Relaxed surfaces of CaN16Hf31C16 (Cm)

Miller indices refer to the conventional cell with roughly a = 13.0 Å, b = 13.0 Å, c = 9.2 Å, beta = 90.0°. A slab's termination, or an adsorbate's site, needn't be the most stable one. Unless it was free, the lattice is the bulk crystal's, which may come from another functional.

A (110) slab (16 C, 1 Ca, 31 Hf and 16 N atoms), relaxed in RPBE with the first 32 atoms held:
64
Lattice="9.2798 0 0 0.001 9.2725 0 0 0 22.0348" pbc="T T F"
Ca 9.258 0.003 6.027
C 2.429 0.014 6.259
N 6.857 0.004 6.335
N 4.654 2.324 6.289
N 9.274 2.44 6.315
N 2.308 4.626 6.274
C 6.973 4.637 6.269
N 9.259 6.828 6.299
C 4.662 6.952 6.255
Hf 2.342 2.302 6.412
Hf 6.95 2.348 6.423
Hf 9.273 4.642 6.435
Hf 4.643 4.652 6.401
Hf 6.946 6.933 6.437
Hf 2.343 6.969 6.402
Hf 4.645 9.257 6.425
Hf 2.306 0.002 8.592
Hf 6.989 0.025 8.606
Hf 0.006 2.299 8.612
C 2.308 2.315 8.594
Hf 4.635 2.334 8.625
C 6.97 2.309 8.606
Hf 2.332 4.636 8.618
C 4.648 4.636 8.596
Hf 6.943 4.619 8.589
N 9.268 4.638 8.599
Hf 4.626 6.937 8.614
Hf 0.02 6.977 8.621
C 2.31 6.956 8.596
N 6.973 6.964 8.607
N 4.664 9.271 8.605
C 9.257 0.001 8.68
Hf 4.638 0 10.883
Hf 2.34 2.349 10.888
Hf 6.938 2.337 10.893
Hf 4.621 4.636 10.876
Hf 0.026 4.658 10.903
Hf 2.322 6.924 10.88
Hf 6.962 6.935 10.891
Hf 0.004 9.243 10.905
N 2.315 0.007 10.984
N 6.966 0.004 10.969
C 4.647 2.304 10.963
N 9.271 2.306 10.98
C 2.312 4.633 10.958
N 6.971 4.632 10.972
C 4.651 6.97 10.959
C 9.274 6.961 10.957
Hf 2.323 0.019 13.115
Hf 6.959 0 13.119
Hf 4.642 2.328 13.138
Hf 9.277 2.333 13.131
Hf 2.31 4.63 13.143
Hf 6.969 4.636 13.131
Hf 4.655 6.947 13.121
Hf 9.271 6.937 13.144
N 4.638 4.647 13.238
N 0.013 9.267 13.205
N 4.628 9.258 13.183
C 2.323 2.29 13.302
C 6.959 2.299 13.294
C 0.001 4.636 13.255
N 2.335 6.983 13.274
C 6.951 6.969 13.284

A (110) slab (16 C, 1 Ca, 31 Hf and 16 N atoms), relaxed in RPBE with the first 32 atoms held:
64
Lattice="9.2798 0 0 0.001 9.2725 0 0 0 22.0348" pbc="T T F"
C 2.319 2.287 6.228
C 6.957 2.298 6.238
C 6.948 6.969 6.246
N 4.636 4.647 6.292
C 9.277 4.634 6.276
N 2.334 6.983 6.256
N 0.011 9.267 6.321
N 4.626 9.257 6.344
Hf 2.317 0.02 6.42
Hf 6.962 0.002 6.427
Hf 4.641 2.326 6.402
Hf 9.275 2.332 6.416
Hf 2.309 4.627 6.397
Hf 6.967 4.633 6.417
Hf 4.652 6.947 6.412
Hf 9.27 6.938 6.397
N 6.958 0 8.609
Hf 2.339 2.334 8.614
C 4.648 2.302 8.601
Hf 6.934 2.336 8.604
N 9.269 2.313 8.61
C 2.311 4.636 8.602
Hf 4.62 4.64 8.629
N 6.972 4.638 8.624
Hf 0.024 4.654 8.595
Hf 2.328 6.937 8.623
Hf 6.953 6.937 8.59
C 4.651 6.973 8.599
C 9.271 6.96 8.609
Hf 0.02 9.248 8.612
N 2.319 9.271 8.586
Hf 4.624 9.267 8.625
Hf 7.025 0.021 10.903
C 9.264 0 10.92
Hf 0.009 2.26 10.901
Hf 4.633 2.328 10.872
C 6.967 2.316 10.948
Hf 2.338 4.638 10.877
Hf 6.932 4.614 10.879
Hf 4.612 6.941 10.884
Hf 0.026 7.016 10.901
Hf 2.266 9.271 10.926
C 2.314 2.314 10.964
C 4.647 4.64 10.952
N 9.268 4.646 10.969
C 2.314 6.957 10.968
N 6.966 6.957 10.981
N 4.664 9.265 10.963
Hf 2.341 2.303 13.126
Hf 6.95 2.349 13.11
Hf 4.643 4.649 13.129
Hf 9.27 4.639 13.091
Hf 6.943 6.928 13.106
Hf 2.343 6.967 13.143
Hf 4.646 9.258 13.106
N 6.855 0.004 13.202
N 4.653 2.325 13.232
N 9.271 2.439 13.219
C 6.966 4.633 13.245
N 9.257 6.826 13.239
C 2.429 0.013 13.284
N 2.312 4.624 13.251
C 4.658 6.947 13.268
Ca 9.255 0.003 13.538
